Relaxed crystal structures

SrNd2Al2O7 (I4/mmm), relaxed in r2SCAN+rVV10:
{"group": "I4/mmm", "cell": {"a": 3.716, "c": 20.161}, "sites": [["Sr", "2a", 0, 0, 0], ["Nd", "4e", 0, 0, 0.1806], ["Al", "4e", 0, 0, 0.4084], ["O", "2b", 0, 0, 0.5], ["O", "4e", 0, 0, 0.2985], ["O", "8g", 0, 0.5, 0.1012]]}

CaNdAlO4 (I4mm), relaxed in r2SCAN+rVV10:
{"group": "I4mm", "cell": {"a": 3.664, "c": 12.133}, "sites": [["Ca", "2a", 0, 0, 0], ["Nd", "2a", 0, 0, 0.2844], ["Al", "2a", 0, 0, 0.6324], ["O", "2a", 0, 0, 0.4767], ["O", "2a", 0, 0, 0.8106], ["O", "4b", 0, 0.5, 0.1443]]}

CaNdAlO4 (Cmcm), relaxed in r2SCAN+rVV10:
{"group": "Cmcm", "cell": {"a": 5.19, "b": 12.078, "c": 5.195}, "sites": [["Ca", "4c", 0, 0.3939, 0.25], ["Nd", "4c", 0, 0.1098, 0.25], ["Al", "4c", 0, 0.7471, 0.25], ["O", "4c", 0, 0.5849, 0.25], ["O", "4c", 0, 0.9163, 0.25], ["O", "8d", 0.25, 0.25, 0]]}

NdBiAl2O6 (Imm2), relaxed in r2SCAN+rVV10:
{"group": "Imm2", "cell": {"a": 5.303, "b": 7.474, "c": 5.357}, "sites": [["Nd", "2a", 0, 0, 0], ["Bi", "2b", 0, 0.5, 0.023], ["Al", "4d", 0, 0.2496, 0.5012], ["O", "2a", 0, 0, 0.4378], ["O", "2b", 0, 0.5, 0.5577], ["O", "8e", 0.2472, 0.285, 0.2457]]}

NdBiAl2O6 (R3), relaxed in r2SCAN+rVV10:
{"group": "R3", "cell": {"a": 5.335, "c": 12.972}, "sites": [["Nd", "3a", 0, 0, 0.256], ["Bi", "3a", 0, 0, 0.7687], ["Al", "3a", 0, 0, 0.0042], ["Al", "3a", 0, 0, 0.5023], ["O", "9b", 0.553, 0.0085, 0.247], ["O", "9b", 0.4511, 0.0006, 0.7507]]}
